Relaxed structures from a DFT study of vanadium on Mo's site beside a vacancy of Te in free-standing monolayer 2H-MoTe2

They can include metastable forms and reference structures, such as a clean host or a free molecule. Learned potentials proposed many of the starting structures, and made any amorphous part.

A slab (Mo35Te71V, charge -2, net moment 1 μB), relaxed in rev-vdW-DF2:
107
Lattice="21.2289 0 0 -10.6145 18.3848 0 0 0 20" pbc="T T F"
Te 7.02 2.034 8.102
Te 10.614 2.037 8.089
Te 14.208 2.035 8.101
Te -1.676 5.027 8.145
Te 1.675 5.026 8.145
Te 5.256 5.087 8.111
Te 8.827 5.097 8.085
Te 12.403 5.098 8.085
Te 15.973 5.088 8.11
Te -3.507 8.138 8.116
Te 0 8.131 8.148
Te 3.507 8.138 8.116
Te 7.059 8.167 8.086
Te 10.615 8.173 8.082
Te 14.171 8.167 8.086
Te -5.299 11.235 8.101
Te -1.765 11.227 8.108
Te 1.765 11.227 8.108
Te 5.299 11.235 8.1
Te 8.843 11.251 8.097
Te 12.387 11.251 8.098
Te -7.091 14.329 8.114
Te -3.552 14.31 8.109
Te 0 14.299 8.103
Te 3.552 14.309 8.109
Te 7.092 14.329 8.114
Te 10.615 14.339 8.142
Te -5.365 17.388 8.135
Te -1.787 17.366 8.1
Te 1.786 17.365 8.099
Te 5.364 17.387 8.134
Te 3.353 2.064 8.213
Te 17.875 2.062 8.211
Te -8.942 17.461 8.228
Te 8.941 17.459 8.226
Mo 5.276 3.065 9.931
Mo 8.828 3.052 9.89
Mo 12.401 3.052 9.889
Mo 15.953 3.066 9.93
Mo -3.498 6.106 9.936
Mo 3.499 6.107 9.936
Mo 7.056 6.125 9.894
Mo 10.615 6.122 9.881
Mo 14.175 6.126 9.894
Mo -5.294 9.182 9.902
Mo -1.764 9.195 9.929
Mo 1.765 9.196 9.928
Mo 5.294 9.183 9.902
Mo 8.838 9.19 9.89
Mo 12.392 9.189 9.89
Mo -7.065 12.262 9.908
Mo -3.531 12.258 9.91
Mo 0 12.257 9.914
Mo 3.532 12.258 9.91
Mo 7.066 12.261 9.907
Mo 10.615 12.256 9.912
Mo -5.313 15.325 9.927
Mo -1.77 15.322 9.909
Mo 1.77 15.322 9.908
Mo 5.313 15.324 9.927
Mo -3.551 18.381 9.916
Mo 0 18.379 9.897
Mo 3.551 18.381 9.915
Mo 3.521 0.01 9.985
Mo 17.708 0.007 9.983
Mo -1.584 3.095 10.047
Mo 1.582 3.097 10.049
Mo 0.001 6.112 9.993
Mo -8.826 15.314 9.958
Mo 8.828 15.315 9.958
V 10.612 18.366 10.127
Te 7.063 2.044 11.717
Te 10.614 2.045 11.692
Te 14.166 2.044 11.716
Te 5.297 5.105 11.721
Te 8.84 5.101 11.687
Te 12.39 5.101 11.687
Te 15.932 5.104 11.721
Te -3.536 8.165 11.726
Te 3.537 8.166 11.725
Te 7.072 8.165 11.701
Te 10.615 8.164 11.689
Te 14.157 8.165 11.701
Te -5.301 11.228 11.71
Te -1.769 11.244 11.727
Te 1.77 11.244 11.727
Te 5.302 11.228 11.71
Te 8.841 11.228 11.705
Te 12.389 11.228 11.706
Te -7.062 14.284 11.745
Te -3.535 14.301 11.72
Te 0 14.305 11.717
Te 3.535 14.301 11.72
Te 7.063 14.284 11.744
Te 10.615 14.29 11.739
Te -1.769 17.368 11.713
Te 1.769 17.368 11.712
Te 5.305 17.365 11.749
Te 3.485 2.079 11.756
Te 17.743 2.077 11.754
Te -1.769 5.101 11.81
Te 1.771 5.103 11.812
Te 0 8.191 11.754
Te -8.841 17.334 11.818
Te 8.838 17.333 11.819
Te -5.305 17.366 11.75
Te -0.001 1.971 11.918

A slab (Mo80Te161V, charge -2, net moment 1 μB), relaxed in r2SCAN+rVV10:
242
Lattice="31.8562 0 0 -15.9281 27.5883 0 0 0 20" pbc="T T F"
Te 10.593 2.038 8.133
Te 14.151 2.04 8.112
Te 17.706 2.04 8.112
Te 21.265 2.038 8.134
Te 8.814 5.098 8.14
Te 12.372 5.103 8.115
Te 15.928 5.105 8.109
Te 19.484 5.103 8.115
Te 23.042 5.097 8.138
Te 7.052 8.159 8.139
Te 10.6 8.167 8.121
Te 14.152 8.171 8.107
Te 17.704 8.172 8.106
Te 21.256 8.167 8.121
Te 24.805 8.157 8.14
Te -5.292 11.224 8.14
Te -1.762 11.22 8.149
Te 1.761 11.221 8.148
Te 5.293 11.226 8.139
Te 8.835 11.234 8.119
Te 12.381 11.24 8.109
Te 15.928 11.243 8.107
Te 19.475 11.24 8.109
Te 23.021 11.233 8.119
Te -7.071 14.302 8.118
Te -3.534 14.297 8.125
Te 0 14.294 8.132
Te 3.533 14.297 8.124
Te 7.071 14.302 8.118
Te 10.614 14.31 8.115
Te 14.157 14.316 8.112
Te 17.699 14.317 8.112
Te 21.242 14.31 8.115
Te -8.847 17.378 8.12
Te -5.306 17.37 8.118
Te -1.768 17.366 8.116
Te 1.768 17.366 8.116
Te 5.306 17.37 8.118
Te 8.846 17.377 8.119
Te 12.389 17.388 8.124
Te 15.928 17.396 8.131
Te 19.466 17.39 8.124
Te -7.081 20.442 8.124
Te -3.54 20.435 8.115
Te 0 20.433 8.113
Te 3.54 20.435 8.115
Te 7.081 20.442 8.124
Te -10.623 20.456 8.142
Te 10.621 20.453 8.143
Te -5.316 23.503 8.127
Te -1.771 23.499 8.113
Te 1.772 23.499 8.112
Te 5.318 23.503 8.128
Te -7.1 26.568 8.144
Te -3.549 26.564 8.119
Te 0.001 26.564 8.112
Te 3.55 26.564 8.119
Te 7.103 26.568 8.143
Te 7.028 2.035 8.17
Te 24.83 2.036 8.168
Te 28.44 2.04 8.241
Te -1.709 5.03 8.226
Te 1.709 5.035 8.224
Te 5.252 5.086 8.203
Te 26.605 5.083 8.204
Te -3.511 8.143 8.17
Te -0.001 8.123 8.221
Te 3.512 8.145 8.17
Te 14.16 20.472 8.153
Te 17.693 20.475 8.155
Te -12.399 23.538 8.17
Te -8.862 23.515 8.153
Te 8.862 23.514 8.151
Te 12.396 23.531 8.17
Te 15.924 23.569 8.23
Te -10.658 26.584 8.204
Te 10.668 26.587 8.216
Te 3.419 2.05 8.253
Te 14.218 26.646 8.271
Te -14.234 26.662 8.294
Mo 8.834 3.059 9.937
Mo 12.385 3.061 9.909
Mo 15.929 3.06 9.901
Mo 19.472 3.062 9.909
Mo 23.025 3.06 9.936
Mo 7.066 6.134 9.947
Mo 10.608 6.124 9.914
Mo 14.154 6.128 9.9
Mo 17.703 6.128 9.899
Mo 21.249 6.123 9.914
Mo 24.789 6.13 9.946
Mo -5.297 9.189 9.942
Mo 5.299 9.191 9.941
Mo 8.836 9.195 9.917
Mo 12.384 9.195 9.901
Mo 15.928 9.194 9.896
Mo 19.472 9.195 9.901
Mo 23.021 9.194 9.917
Mo -7.074 12.263 9.916
Mo -3.53 12.266 9.93
Mo 0 12.263 9.938
Mo 3.53 12.267 9.93
Mo 7.074 12.263 9.915
Mo 10.613 12.261 9.905
Mo 14.156 12.264 9.899
Mo 17.701 12.264 9.899
Mo 21.243 12.261 9.905
Mo -8.842 15.329 9.909
Mo -5.304 15.327 9.913
Mo -1.77 15.331 9.917
Mo 1.769 15.331 9.917
Mo 5.304 15.327 9.912
Mo 8.841 15.328 9.909
Mo 12.386 15.332 9.907
Mo 15.928 15.333 9.908
Mo 19.47 15.333 9.907
Mo -10.612 18.394 9.919
Mo -7.072 18.393 9.913
Mo -3.534 18.392 9.909
Mo 0 18.391 9.908
Mo 3.534 18.392 9.909
Mo 7.072 18.393 9.913
Mo 10.61 18.391 9.919
Mo 14.152 18.404 9.926
Mo 17.703 18.405 9.926
Mo -12.377 21.471 9.949
Mo -8.835 21.456 9.931
Mo -5.302 21.453 9.915
Mo -1.767 21.456 9.907
Mo 1.768 21.456 9.906
Mo 5.303 21.453 9.915
Mo 8.834 21.457 9.932
Mo -7.07 24.521 9.934
Mo -3.533 24.519 9.912
Mo 0.001 24.518 9.905
Mo 3.534 24.519 9.912
Mo 7.073 24.521 9.935
Mo -5.308 27.579 9.924
Mo -1.77 27.584 9.906
Mo 1.772 27.584 9.905
Mo 5.311 27.578 9.923
Mo 3.557 0.021 10.039
Mo 24.766 -0.002 9.964
Mo 28.332 0.029 10.039
Mo 5.288 3.043 9.996
Mo 26.573 3.036 9.995
Mo -3.491 6.138 9.998
Mo 0 6.087 10.038
Mo 3.49 6.14 9.997
Mo -1.779 9.207 9.97
Mo 1.778 9.208 9.969
Mo 12.377 21.466 9.95
Mo 15.924 21.465 9.962
Mo -14.11 24.528 10.013
Mo -10.613 24.513 9.972
Mo 10.613 24.505 9.973
Mo 14.098 24.531 10.016
Mo -8.839 27.581 9.965
Mo -1.78 3.112 10.123
Mo 1.779 3.133 10.135
V 15.885 27.465 10.182
Te 10.622 2.039 11.712
Te 14.16 2.041 11.697
Te 17.698 2.041 11.697
Te 21.236 2.039 11.71
Te 8.846 5.107 11.723
Te 12.388 5.106 11.699
Te 15.929 5.107 11.69
Te 19.469 5.106 11.699
Te 23.01 5.106 11.724
Te 7.078 8.179 11.73
Te 10.616 8.173 11.7
Te 14.158 8.173 11.69
Te 17.699 8.173 11.69
Te 21.24 8.173 11.7
Te 24.779 8.177 11.729
Te -5.308 11.247 11.718
Te 5.308 11.248 11.718
Te 8.847 11.242 11.704
Te 12.387 11.24 11.693
Te 15.928 11.24 11.688
Te 19.469 11.24 11.693
Te 23.009 11.241 11.705
Te -1.77 11.26 11.744
Te 1.77 11.26 11.743
Te -7.076 14.308 11.705
Te -3.538 14.314 11.714
Te 0 14.317 11.716
Te 3.538 14.314 11.714
Te 7.076 14.308 11.705
Te 10.616 14.306 11.697
Te 14.157 14.306 11.696
Te 17.699 14.307 11.696
Te 21.24 14.306 11.697
Te -8.842 17.369 11.706
Te -5.303 17.371 11.704
Te -1.768 17.375 11.706
Te 1.768 17.375 11.706
Te 5.303 17.371 11.704
Te 8.84 17.368 11.707
Te 12.383 17.37 11.71
Te 15.928 17.375 11.708
Te 19.472 17.372 11.71
Te -10.605 20.43 11.723
Te -7.065 20.43 11.714
Te -3.532 20.434 11.704
Te 0 20.435 11.7
Te 3.532 20.433 11.705
Te 7.065 20.429 11.715
Te 10.603 20.427 11.723
Te 14.15 20.437 11.739
Te 17.704 20.44 11.736
Te -8.826 23.49 11.739
Te -5.295 23.494 11.713
Te -1.764 23.497 11.702
Te 1.765 23.498 11.702
Te 5.296 23.494 11.712
Te 8.825 23.489 11.741
Te -7.06 26.557 11.737
Te -3.531 26.561 11.707
Te 0.001 26.563 11.697
Te 3.533 26.562 11.707
Te 7.062 26.558 11.738
Te 0.006 1.998 11.815
Te 7.089 2.037 11.759
Te 24.768 2.038 11.76
Te 5.301 5.111 11.754
Te 26.556 5.108 11.751
Te -3.542 8.192 11.768
Te 0 8.192 11.766
Te 3.544 8.195 11.767
Te -12.36 23.483 11.785
Te 12.354 23.475 11.787
Te 15.926 23.513 11.761
Te -10.591 26.553 11.782
Te 10.599 26.558 11.769
Te 3.56 2.047 11.859
Te 28.302 2.05 11.863
Te -1.778 5.136 11.88
Te 1.782 5.148 11.885
Te -14.12 26.537 11.87
Te 14.111 26.522 11.894
